Relaxed structures: Fm-3m Co2MnSn(100) on Pm-3m Ti3AlN(100)

1 cell of Co2MnSn(100) on 1 of Ti3AlN(100), with [01-1] along [010]; the film is strained by −2.1% and −2.1% in the plane and +2.3% along its normal. The learned potential PET-MAD placed the film on the substrate, for up to three pairs of terminations. DFT then relaxed up to 6 Å on each side of the interface, with the rest of the substrate held and the rest of the film rigid, and the same atoms of each slab alone.

The interface (3 Al, 8 Co, 4 Mn, 3 N, 4 Sn and 9 Ti atoms), relaxed in r2SCAN+rVV10:
31
Lattice="4.1096 0 0 0 4.1096 0 0 0 35.84" pbc="T T F"
N 2.054 2.054 6.727
Ti 2.051 0 7.063
Ti 4.106 2.057 7.06
Al 4.108 0.002 8.919
Ti 2.052 2.058 8.927
Ti 2.054 0.001 10.976
N 2.051 2.055 10.978
Ti 4.105 2.052 10.975
Ti 2.053 2.054 13.022
Al 4.108 4.109 13.028
Ti 4.109 2.054 15.046
Ti 2.054 4.109 15.046
N 2.054 2.054 15.092
Al 4.109 0 17.106
Ti 2.055 2.054 17.112
Co 0.001 2.056 18.427
Co 2.053 4.108 18.427
Mn 0.001 4.109 20.017
Sn 2.056 2.054 20.069
Co 0.001 2.054 21.558
Co 2.057 4.109 21.558
Mn 2.056 2.054 23.085
Sn 0.002 4.109 23.076
Co 0.001 2.054 24.605
Co 2.056 4.109 24.605
Sn 2.056 2.054 26.122
Mn 0.001 4.109 26.122
Co 0.001 2.054 27.64
Co 2.056 4.109 27.64
Mn 2.056 2.054 29.158
Sn 0.001 4.109 29.158

The strained slab of Fm-3m Co2MnSn(100) alone (8 Co, 4 Mn and 4 Sn atoms), relaxed in r2SCAN+rVV10:
16
Lattice="4.1096 0 0 0 4.1096 0 0 0 24" pbc="T T F"
Co 0.002 2.054 6.572
Co 2.057 4.108 6.572
Sn 2.056 2.053 8.183
Mn 0.002 4.108 8.244
Co 0.002 2.053 9.728
Co 2.056 4.108 9.728
Mn 2.056 2.054 11.243
Sn 0.002 4.108 11.252
Co 0.002 2.053 12.759
Co 2.056 4.108 12.759
Sn 2.056 2.053 14.277
Mn 0.002 4.108 14.277
Co 0.002 2.053 15.795
Co 2.056 4.108 15.795
Mn 2.056 2.053 17.312
Sn 0.002 4.108 17.312

The interface (3 Al, 8 Co, 4 Mn, 3 N, 4 Sn and 9 Ti atoms), relaxed in r2SCAN+rVV10:
31
Lattice="4.1096 0 0 0 4.1096 0 0 0 35.84" pbc="T T F"
Ti 2.052 2.057 6.61
Al 0.002 0.002 6.675
Ti 2.056 0 8.63
N 2.056 2.055 8.617
Ti 4.109 2.054 8.628
Al 0.002 0.001 10.688
Ti 2.057 2.056 10.668
Ti 2.058 0.001 12.715
Ti 0.003 2.056 12.714
N 2.058 2.056 12.711
Al 0.004 0.001 14.797
Ti 2.06 2.056 14.76
N 2.06 2.056 16.749
Ti 2.061 0.001 17.02
Ti 0.006 2.056 17.006
Co 0.006 0.001 18.498
Co 2.061 2.055 18.644
Mn 2.061 0.001 20.166
Sn 0.006 2.056 20.17
Co 0.006 0.001 21.686
Co 2.061 2.056 21.673
Sn 2.061 0.001 23.209
Mn 0.006 2.056 23.203
Co 0.006 0.001 24.727
Co 2.061 2.056 24.727
Mn 2.061 0.001 26.245
Sn 0.006 2.056 26.245
Co 0.006 0.001 27.763
Co 2.061 2.056 27.763
Sn 2.061 0.001 29.281
Mn 0.006 2.056 29.281

The interface (3 Al, 8 Co, 4 Mn, 3 N, 4 Sn and 9 Ti atoms), relaxed in r2SCAN+rVV10:
31
Lattice="4.1096 0 0 0 4.1096 0 0 0 35.84" pbc="T T F"
Al 0.002 0.002 6.623
Ti 2.052 2.057 6.558
Ti 2.056 0 8.579
N 2.056 2.055 8.565
Ti 4.109 2.054 8.576
Al 0.002 0.001 10.636
Ti 2.057 2.056 10.616
Ti 2.058 0 12.707
Ti 0.003 2.055 12.707
N 2.058 2.054 12.652
Ti 2.059 2.053 14.719
Al 0.004 4.108 14.732
Ti 0.005 2.052 16.763
N 2.06 2.051 16.823
Ti 2.059 4.106 16.763
Mn 2.06 2.051 18.908
Sn 0.005 4.106 18.862
Co 0.004 2.051 20.369
Co 2.06 4.106 20.369
Sn 2.059 2.052 21.929
Mn 0.005 4.106 21.921
Co 0.004 2.051 23.441
Co 2.06 4.106 23.441
Mn 2.06 2.051 24.957
Sn 0.005 4.106 24.957
Co 0.005 2.051 26.474
Co 2.06 4.106 26.474
Sn 2.06 2.051 27.992
Mn 0.005 4.106 27.992
Co 0.005 2.051 29.51
Co 2.06 4.106 29.51

The strained slab of Fm-3m Co2MnSn(100) alone (8 Co, 4 Mn and 4 Sn atoms), relaxed in r2SCAN+rVV10:
16
Lattice="4.1096 0 0 0 4.1096 0 0 0 24" pbc="T T F"
Sn 0.005 4.109 6.598
Mn 2.059 2.054 6.762
Co 0.004 2.054 8.184
Co 2.06 4.109 8.184
Sn 2.059 2.054 9.743
Mn 0.004 4.109 9.713
Co 0.004 2.054 11.251
Co 2.059 4.109 11.251
Mn 2.059 2.054 12.759
Sn 0.004 4.109 12.759
Co 0.004 2.054 14.277
Co 2.059 4.109 14.277
Sn 2.059 2.054 15.795
Mn 0.004 4.109 15.795
Co 0.004 2.054 17.312
Co 2.059 4.109 17.312
